Relaxed structures from a DFT study of these cases:
- the reaction MgCl2(PMe3)* + PMe3(g) → MgCl2(PMe3)2* at a top Mg atom (originally bonded to 5 O) on bare MgO(100)
- the reaction MgCl2(PMe3)2* + 2 H* (on O) → Mg vacancy holding 2 H + MgCl2(PMe3)2(g) at a top Mg atom (originally bonded to 5 O) on bare MgO(100)
- the reaction Mg* + 2 HCl(g) + 2 PMe3(g) → Mg vacancy holding 2 H + MgCl2(PMe3)2(g) at a top Mg atom (originally bonded to 5 O) on bare MgO(100)
- the etch reaction MgO(s) + 2 HCl(g) + 2 PMe3(g) → MgCl2(PMe3)2(g) + H2O(g) of bulk MgO (Fm-3m)
- a top Mg atom (originally bonded to 5 O) carrying 2 Cl and 1 PMe3 (the surface has 2 H on its O atoms) on bare MgO(100)
- a top Mg atom (originally bonded to 5 O) carrying 2 Cl and 2 PMe3 (the surface has 2 H on its O atoms) on bare MgO(100)

They can include metastable forms and reference structures, such as a clean host or a free molecule. Learned potentials proposed many of the starting structures, and made any amorphous part.

A slab (C6Cl2H20Mg48O48P2), relaxed in r2SCAN+rVV10 with the first 32 atoms held:
126
Lattice="11.8655 0 0 0 11.8655 0 0 0 25" pbc="T T F"
O 1.464 1.476 6
O 4.431 1.476 6
O 7.397 1.476 6
O 10.364 1.476 6
Mg 2.948 2.96 6.04
Mg 5.915 2.96 6.04
Mg 8.881 2.96 6.04
Mg 11.847 2.96 6.04
O 1.464 4.442 6
O 4.431 4.442 6
O 7.397 4.442 6
O 10.364 4.442 6
Mg 2.948 5.926 6.04
Mg 5.915 5.926 6.04
Mg 8.881 5.926 6.04
Mg 11.847 5.926 6.04
O 1.464 7.408 6
O 4.431 7.408 6
O 7.397 7.408 6
O 10.364 7.408 6
Mg 2.948 8.892 6.04
Mg 5.915 8.892 6.04
Mg 8.881 8.892 6.04
Mg 11.847 8.892 6.04
O 1.464 10.375 6
O 4.431 10.375 6
O 7.397 10.375 6
O 10.364 10.375 6
Mg 2.948 11.859 6.04
Mg 5.915 11.859 6.04
Mg 8.881 11.859 6.04
Mg 11.847 11.859 6.04
O 8.872 0.004 8.136
Mg 1.481 1.458 8.116
Mg 7.348 1.505 8.119
Mg 10.375 1.464 8.1
O 2.94 2.965 8.144
O 5.948 2.97 8.065
O 8.879 2.958 8.136
O 11.829 2.964 8.107
Mg 1.472 4.445 8.105
Mg 7.379 4.424 8.057
Mg 10.377 4.449 8.097
O 2.959 5.918 8.137
O 5.923 5.919 8.148
O 8.875 5.92 8.123
O 11.836 5.934 8.109
Mg 1.472 7.405 8.117
Mg 4.418 7.404 8.114
Mg 7.39 7.411 8.113
Mg 10.373 7.419 8.1
O 2.945 8.882 8.115
O 5.917 8.885 8.124
O 8.879 8.888 8.123
O 11.843 8.885 8.109
Mg 1.478 10.382 8.122
Mg 4.414 10.396 8.136
Mg 7.383 10.39 8.135
Mg 10.371 10.367 8.103
O 11.834 11.846 8.104
O 2.948 11.855 8.135
O 5.923 0.01 8.184
Mg 4.453 1.515 8.215
Mg 4.466 4.381 8.191
O 1.401 1.464 10.188
O 10.388 1.467 10.23
Mg 2.785 2.95 10.239
Mg 9.02 2.956 10.159
Mg 11.856 2.952 10.186
H 6.73 3.837 10.2
O 1.413 4.462 10.178
O 7.472 4.459 10.238
O 10.346 4.465 10.245
Mg 2.927 5.907 10.231
Mg 11.86 5.93 10.187
Mg 5.842 5.979 10.201
Mg 8.937 5.993 10.161
O 1.458 7.404 10.244
O 4.421 7.412 10.247
O 10.368 7.417 10.232
Mg 2.942 8.888 10.195
Mg 5.904 8.895 10.197
Mg 8.878 8.895 10.196
Mg 11.852 8.887 10.179
O 1.434 10.346 10.213
O 4.42 10.327 10.232
O 7.406 10.367 10.241
O 10.375 10.356 10.236
Mg 8.953 11.782 10.191
Mg 11.862 11.854 10.179
O 4.349 1.457 10.294
O 7.599 1.478 10.318
O 4.453 4.446 10.345
O 7.402 7.379 10.26
Mg 5.811 11.792 10.322
Mg 2.906 11.848 10.357
H 7.266 1.464 11.239
Mg 4.973 2.809 11.603
H 6.887 6.4 12.585
H 1.937 8.956 12.605
H 8.804 4.226 12.702
H 0.081 11.068 12.705
Cl 6.161 0.782 12.785
Cl 2.949 3.124 12.84
P 2.483 11.301 13.052
H 3.607 9.149 13.181
H 0.515 0.819 13.314
H 5.291 6.238 13.345
C 2.575 9.481 13.322
P 6.458 4.12 13.368
C 6.342 5.946 13.419
C 0.709 11.615 13.415
H 8.427 2.75 13.618
C 8.254 3.826 13.558
H 6.755 6.347 14.348
H 2.253 9.2 14.328
H 0.434 11.295 14.423
H 8.64 4.297 14.465
C 3.249 0.011 14.611
H 4.303 11.6 14.616
H 3.187 1.099 14.653
C 5.827 3.653 15.014
H 5.941 2.576 15.136
H 4.763 3.888 15.062
H 2.747 11.438 15.477
H 6.364 4.176 15.808

A slab (C6Cl2H20Mg48O48P2), relaxed in r2SCAN+rVV10 with the first 32 atoms held:
126
Lattice="11.8655 0 0 0 11.8655 0 0 0 25" pbc="T T F"
O 1.464 1.476 6
O 4.431 1.476 6
O 7.397 1.476 6
O 10.364 1.476 6
Mg 2.948 2.96 6.04
Mg 5.915 2.96 6.04
Mg 8.881 2.96 6.04
Mg 11.847 2.96 6.04
O 1.464 4.442 6
O 4.431 4.442 6
O 7.397 4.442 6
O 10.364 4.442 6
Mg 2.948 5.926 6.04
Mg 5.915 5.926 6.04
Mg 8.881 5.926 6.04
Mg 11.847 5.926 6.04
O 1.464 7.408 6
O 4.431 7.408 6
O 7.397 7.408 6
O 10.364 7.408 6
Mg 2.948 8.892 6.04
Mg 5.915 8.892 6.04
Mg 8.881 8.892 6.04
Mg 11.847 8.892 6.04
O 1.464 10.375 6
O 4.431 10.375 6
O 7.397 10.375 6
O 10.364 10.375 6
Mg 2.948 11.859 6.04
Mg 5.915 11.859 6.04
Mg 8.881 11.859 6.04
Mg 11.847 11.859 6.04
O 5.927 2.949 8.045
O 2.954 0 8.134
O 8.874 0.007 8.145
Mg 1.486 1.482 8.125
Mg 7.35 1.513 8.131
Mg 10.37 1.466 8.109
O 8.884 2.958 8.147
O 11.848 2.96 8.114
Mg 1.482 4.446 8.116
Mg 7.349 4.397 8.118
Mg 10.37 4.45 8.107
O 2.926 5.947 8.097
O 5.925 5.922 8.133
O 8.872 5.908 8.144
O 11.838 5.932 8.113
Mg 1.461 7.413 8.1
Mg 4.421 7.407 8.102
Mg 7.391 7.396 8.119
Mg 10.363 7.411 8.107
O 2.933 8.896 8.105
O 5.916 8.887 8.107
O 8.888 8.883 8.114
O 11.843 8.893 8.115
Mg 1.464 10.375 8.107
Mg 4.427 10.379 8.119
Mg 7.395 10.379 8.122
Mg 10.365 10.369 8.112
O 11.847 11.853 8.115
O 5.914 0.009 8.186
Mg 4.479 1.516 8.184
O 2.961 2.947 8.153
Mg 4.472 4.403 8.182
O 1.45 1.472 10.241
O 10.394 1.465 10.24
Mg 0.029 2.953 10.183
Mg 3.006 3.033 10.23
Mg 9.025 2.961 10.175
O 1.435 4.458 10.234
O 10.386 4.454 10.244
O 4.329 4.58 10.219
Mg 5.809 5.945 10.192
Mg 11.853 5.931 10.177
Mg 2.924 5.96 10.165
Mg 8.927 5.986 10.212
O 1.451 7.42 10.241
O 4.417 7.448 10.221
O 7.39 7.387 10.244
O 10.37 7.418 10.241
Mg 2.95 8.885 10.177
Mg 5.912 8.871 10.186
Mg 8.871 8.881 10.191
Mg 11.846 8.89 10.191
O 4.404 10.328 10.2
O 7.421 10.339 10.191
O 1.448 10.368 10.244
O 10.38 10.36 10.244
Mg 2.901 11.826 10.196
Mg 8.939 11.778 10.223
Mg 11.856 11.862 10.184
O 7.558 1.437 10.307
O 7.519 4.488 10.291
Mg 5.873 11.721 10.304
O 4.324 1.361 10.492
H 7.053 1.828 11.033
H 6.955 4.056 10.959
Mg 4.655 1.729 12.371
H 2.37 5.925 12.496
H 2.244 10.1 12.483
H 0.553 4.104 12.599
Cl 6.168 11.767 12.826
Cl 6.251 3.39 12.928
H 4.104 5.679 12.859
H 3.965 9.853 12.871
C 3.086 5.491 13.199
P 2.802 3.686 13.331
C 2.992 10.122 13.283
H 0.625 2.598 13.528
C 0.976 3.629 13.486
H 0.666 0.193 13.707
P 3.073 11.82 13.958
H 2.703 9.418 14.066
H 2.926 5.975 14.166
H 0.629 4.163 14.375
C 1.344 0.122 14.56
C 3.313 3.428 15.079
H 1.223 1.019 15.167
H 4.394 3.55 15.157
H 1.062 11.12 15.16
H 4.988 11.236 15.299
H 3.052 2.424 15.41
C 3.963 11.522 15.532
H 2.817 4.151 15.73
H 3.989 0.56 16.143
H 3.477 10.724 16.099

A slab (C6Cl2H20Mg48O48P2), relaxed in r2SCAN+rVV10 with the first 32 atoms held:
126
Lattice="11.8655 0 0 0 11.8655 0 0 0 25" pbc="T T F"
O 1.464 1.476 6
O 4.431 1.476 6
O 7.397 1.476 6
O 10.364 1.476 6
Mg 2.948 2.96 6.04
Mg 5.915 2.96 6.04
Mg 8.881 2.96 6.04
Mg 11.847 2.96 6.04
O 1.464 4.442 6
O 4.431 4.442 6
O 7.397 4.442 6
O 10.364 4.442 6
Mg 2.948 5.926 6.04
Mg 5.915 5.926 6.04
Mg 8.881 5.926 6.04
Mg 11.847 5.926 6.04
O 1.464 7.408 6
O 4.431 7.408 6
O 7.397 7.408 6
O 10.364 7.408 6
Mg 2.948 8.892 6.04
Mg 5.915 8.892 6.04
Mg 8.881 8.892 6.04
Mg 11.847 8.892 6.04
O 1.464 10.375 6
O 4.431 10.375 6
O 7.397 10.375 6
O 10.364 10.375 6
Mg 2.948 11.859 6.04
Mg 5.915 11.859 6.04
Mg 8.881 11.859 6.04
Mg 11.847 11.859 6.04
O 5.925 2.949 8.046
O 2.956 0.004 8.136
O 8.876 0.005 8.143
Mg 1.485 1.481 8.126
Mg 7.351 1.511 8.135
Mg 10.37 1.466 8.109
O 8.882 2.956 8.149
O 11.849 2.96 8.115
Mg 1.479 4.446 8.113
Mg 7.349 4.397 8.118
Mg 10.368 4.45 8.108
O 2.927 5.944 8.098
O 5.921 5.921 8.134
O 8.872 5.909 8.141
O 11.838 5.932 8.113
Mg 1.46 7.415 8.099
Mg 4.421 7.408 8.102
Mg 7.39 7.397 8.119
Mg 10.362 7.411 8.106
O 2.933 8.895 8.105
O 5.915 8.886 8.108
O 8.888 8.882 8.113
O 11.843 8.893 8.114
Mg 1.466 10.376 8.108
Mg 4.428 10.379 8.12
Mg 7.395 10.377 8.123
Mg 10.366 10.369 8.11
O 11.848 11.855 8.115
O 5.914 0.009 8.185
Mg 4.482 1.514 8.178
O 2.964 2.948 8.153
Mg 4.471 4.404 8.183
O 1.456 1.478 10.247
O 10.397 1.465 10.24
Mg 0.026 2.957 10.186
Mg 3.009 3.022 10.218
Mg 9.022 2.958 10.181
O 1.437 4.458 10.231
O 10.384 4.453 10.242
O 4.323 4.58 10.245
Mg 5.813 5.946 10.189
Mg 11.85 5.932 10.18
Mg 2.91 5.961 10.16
Mg 8.927 5.987 10.207
O 1.449 7.421 10.237
O 4.413 7.444 10.225
O 7.388 7.388 10.244
O 10.369 7.417 10.239
Mg 2.949 8.887 10.177
Mg 5.911 8.874 10.19
Mg 8.87 8.88 10.189
Mg 11.845 8.89 10.188
O 4.403 10.328 10.194
O 7.423 10.334 10.188
O 1.447 10.371 10.237
O 10.382 10.358 10.242
Mg 2.91 11.829 10.205
Mg 8.942 11.773 10.22
Mg 11.859 11.864 10.184
O 7.556 1.41 10.309
O 7.51 4.503 10.271
Mg 5.879 11.72 10.31
O 4.329 1.37 10.51
H 6.986 4.046 10.955
H 7.123 1.809 11.081
Mg 4.741 1.735 12.383
H 2.124 10.189 12.434
H 1.286 4.472 12.53
H 3.973 5.857 12.49
Cl 6.093 11.65 12.841
Cl 6.613 3.168 12.889
H 3.804 9.859 12.93
C 2.825 10.196 13.275
H 0.627 0.502 13.544
C 1.533 4.067 13.515
C 4.025 5.457 13.502
H 0.995 3.125 13.636
P 3.337 3.768 13.57
H 5.079 5.404 13.776
P 2.983 0.037 13.919
H 2.452 9.533 14.06
H 3.494 6.116 14.192
H 1.22 4.762 14.299
C 1.244 0.342 14.431
H 0.844 11.359 14.991
H 1.173 1.233 15.055
H 4.788 11.169 15.33
C 3.591 3.417 15.353
H 4.65 3.226 15.538
C 3.787 11.55 15.529
H 3.019 2.54 15.651
H 3.267 4.267 15.958
H 3.879 0.586 16.134
H 3.214 10.804 16.085

A slab (C6Cl2H20Mg48O48P2), relaxed in r2SCAN+rVV10 with the first 32 atoms held:
126
Lattice="11.8655 0 0 0 11.8655 0 0 0 25" pbc="T T F"
O 1.464 1.476 6
O 4.431 1.476 6
O 7.397 1.476 6
O 10.364 1.476 6
Mg 2.948 2.96 6.04
Mg 5.915 2.96 6.04
Mg 8.881 2.96 6.04
Mg 11.847 2.96 6.04
O 1.464 4.442 6
O 4.431 4.442 6
O 7.397 4.442 6
O 10.364 4.442 6
Mg 2.948 5.926 6.04
Mg 5.915 5.926 6.04
Mg 8.881 5.926 6.04
Mg 11.847 5.926 6.04
O 1.464 7.408 6
O 4.431 7.408 6
O 7.397 7.408 6
O 10.364 7.408 6
Mg 2.948 8.892 6.04
Mg 5.915 8.892 6.04
Mg 8.881 8.892 6.04
Mg 11.847 8.892 6.04
O 1.464 10.375 6
O 4.431 10.375 6
O 7.397 10.375 6
O 10.364 10.375 6
Mg 2.948 11.859 6.04
Mg 5.915 11.859 6.04
Mg 8.881 11.859 6.04
Mg 11.847 11.859 6.04
O 2.96 0.008 8.136
Mg 1.478 1.483 8.117
Mg 4.477 1.511 8.103
Mg 10.362 1.472 8.12
O 2.95 2.963 8.131
O 5.921 2.952 8.057
O 11.853 2.961 8.114
Mg 7.363 4.397 8.103
Mg 10.356 4.44 8.12
Mg 1.463 4.455 8.103
O 2.934 5.94 8.111
O 5.911 5.923 8.131
O 8.865 5.913 8.136
O 11.84 5.936 8.111
Mg 1.461 7.413 8.106
Mg 4.418 7.41 8.103
Mg 7.391 7.396 8.116
Mg 10.363 7.408 8.106
O 2.938 8.899 8.111
O 5.913 8.885 8.114
O 8.885 8.879 8.114
O 11.846 8.893 8.113
Mg 1.466 10.376 8.106
Mg 4.434 10.383 8.12
Mg 7.402 10.377 8.12
Mg 10.366 10.373 8.114
O 8.882 11.857 8.143
O 11.86 11.854 8.114
O 5.923 0 8.172
Mg 7.365 1.508 8.202
O 8.874 2.951 8.172
Mg 4.467 4.407 8.176
Mg 11.863 0.002 10.182
O 1.499 1.484 10.247
O 4.38 1.452 10.246
O 10.425 1.459 10.211
Mg 2.914 3.049 10.182
Mg 11.864 2.964 10.192
O 1.429 4.46 10.232
O 7.422 4.494 10.247
O 10.37 4.468 10.205
Mg 11.843 5.929 10.188
Mg 2.914 5.961 10.184
Mg 5.825 5.96 10.18
Mg 8.925 5.966 10.207
O 1.452 7.422 10.236
O 4.414 7.444 10.232
O 7.39 7.375 10.247
O 10.365 7.418 10.243
Mg 2.945 8.896 10.189
Mg 5.909 8.875 10.192
Mg 8.871 8.876 10.182
Mg 11.85 8.889 10.183
O 7.414 10.314 10.211
O 1.455 10.374 10.243
O 4.405 10.369 10.205
O 10.385 10.353 10.239
Mg 2.907 11.814 10.206
Mg 8.94 11.799 10.233
Mg 9.01 2.935 10.289
O 4.335 4.539 10.277
Mg 5.939 11.73 10.29
O 7.49 1.384 10.43
H 5.026 2.101 10.56
H 6.773 3.85 10.565
Mg 7.324 1.551 12.347
H 3.355 3.727 12.568
H 5.182 5.538 12.575
H 9.646 9.191 12.61
H 11.536 11.077 12.61
Cl 8.997 3.099 12.943
Cl 5.767 11.75 12.942
H 11.323 0.859 13.26
H 3.487 2.081 13.258
H 6.817 5.395 13.289
H 7.995 9.404 13.252
P 9.249 11.477 13.293
C 3.748 3.131 13.395
P 5.567 3.318 13.406
C 5.763 5.137 13.408
C 9.047 9.659 13.395
C 11.068 11.673 13.397
H 3.302 3.497 14.323
H 5.384 5.579 14.332
H 9.387 9.27 14.358
H 11.454 11.327 14.359
C 8.766 0.096 15
H 8.961 1.159 15.143
H 7.702 11.77 15.142
C 5.965 2.91 15.151
H 5.767 1.852 15.326
H 7.023 3.106 15.334
H 9.336 11.389 15.735
H 5.364 3.508 15.839

A slab (C6Cl2H20Mg48O48P2), relaxed in r2SCAN+rVV10 with the first 32 atoms held:
126
Lattice="11.8655 0 0 0 11.8655 0 0 0 25" pbc="T T F"
O 1.464 1.476 6
O 4.431 1.476 6
O 7.397 1.476 6
O 10.364 1.476 6
Mg 2.948 2.96 6.04
Mg 5.915 2.96 6.04
Mg 8.881 2.96 6.04
Mg 11.847 2.96 6.04
O 1.464 4.442 6
O 4.431 4.442 6
O 7.397 4.442 6
O 10.364 4.442 6
Mg 2.948 5.926 6.04
Mg 5.915 5.926 6.04
Mg 8.881 5.926 6.04
Mg 11.847 5.926 6.04
O 1.464 7.408 6
O 4.431 7.408 6
O 7.397 7.408 6
O 10.364 7.408 6
Mg 2.948 8.892 6.04
Mg 5.915 8.892 6.04
Mg 8.881 8.892 6.04
Mg 11.847 8.892 6.04
O 1.464 10.375 6
O 4.431 10.375 6
O 7.397 10.375 6
O 10.364 10.375 6
Mg 2.948 11.859 6.04
Mg 5.915 11.859 6.04
Mg 8.881 11.859 6.04
Mg 11.847 11.859 6.04
O 5.904 2.969 8.048
O 2.967 0.014 8.141
Mg 1.474 1.48 8.12
Mg 4.483 1.525 8.112
Mg 10.363 1.462 8.104
O 8.879 2.957 8.137
O 11.845 2.956 8.113
Mg 7.348 4.391 8.112
Mg 10.348 4.434 8.12
Mg 1.464 4.462 8.119
O 2.944 5.929 8.143
O 8.859 5.906 8.141
O 11.828 5.929 8.117
Mg 1.462 7.412 8.118
Mg 4.411 7.41 8.119
Mg 7.394 7.4 8.117
Mg 10.365 7.406 8.108
O 2.945 8.911 8.117
O 5.917 8.894 8.113
O 8.886 8.876 8.113
O 11.844 8.895 8.113
Mg 1.467 10.375 8.108
Mg 4.44 10.391 8.119
Mg 7.412 10.376 8.104
Mg 10.37 10.369 8.104
O 8.906 11.833 8.105
O 5.916 11.859 8.137
O 11.862 11.853 8.114
Mg 7.366 1.508 8.179
O 2.957 2.968 8.161
Mg 4.456 4.418 8.184
O 5.905 5.917 8.161
O 7.519 1.354 10.229
O 1.478 1.469 10.239
O 10.419 1.456 10.233
Mg 8.903 2.841 10.201
Mg 2.851 3.011 10.214
Mg 11.826 2.968 10.178
O 10.33 4.429 10.249
O 1.402 4.45 10.212
Mg 8.925 5.95 10.199
Mg 11.834 5.928 10.199
Mg 5.863 6.023 10.214
O 1.428 7.445 10.206
O 7.404 7.396 10.241
O 10.358 7.408 10.246
O 4.422 7.471 10.212
Mg 2.946 8.905 10.198
Mg 5.905 8.912 10.177
Mg 8.886 8.885 10.179
Mg 11.846 8.893 10.195
O 7.418 10.32 10.233
O 1.466 10.381 10.246
O 4.444 10.409 10.249
O 10.381 10.359 10.235
Mg 2.925 11.814 10.198
Mg 6.032 11.836 10.202
Mg 8.923 11.817 10.192
Mg 11.854 11.852 10.179
O 4.385 1.44 10.283
O 7.434 4.491 10.284
Mg 2.862 6.011 10.31
O 4.32 4.554 10.423
H 5.022 2 10.753
H 6.876 3.854 10.759
Mg 4.46 4.415 12.344
H 2.167 0.248 12.568
H 0.274 2.152 12.561
H 8.599 6.743 12.568
H 6.692 8.623 12.567
Cl 6.045 2.844 12.997
Cl 2.851 6.011 13.02
H 0.504 3.807 13.191
H 5.032 8.386 13.18
H 3.805 0.459 13.252
P 2.558 2.538 13.265
C 0.742 2.754 13.344
H 8.402 5.108 13.262
P 6.314 6.336 13.267
C 6.085 8.152 13.343
C 2.75 0.718 13.363
C 8.135 6.16 13.367
H 2.385 0.333 14.318
H 0.343 2.427 14.307
H 8.515 6.533 14.32
H 6.401 8.552 14.309
C 3.029 3.006 14.978
C 5.849 5.861 14.98
H 4.089 2.801 15.129
H 2.845 4.07 15.125
H 6.059 4.802 15.13
H 4.785 6.042 15.129
H 2.441 2.433 15.699
H 6.421 6.451 15.7
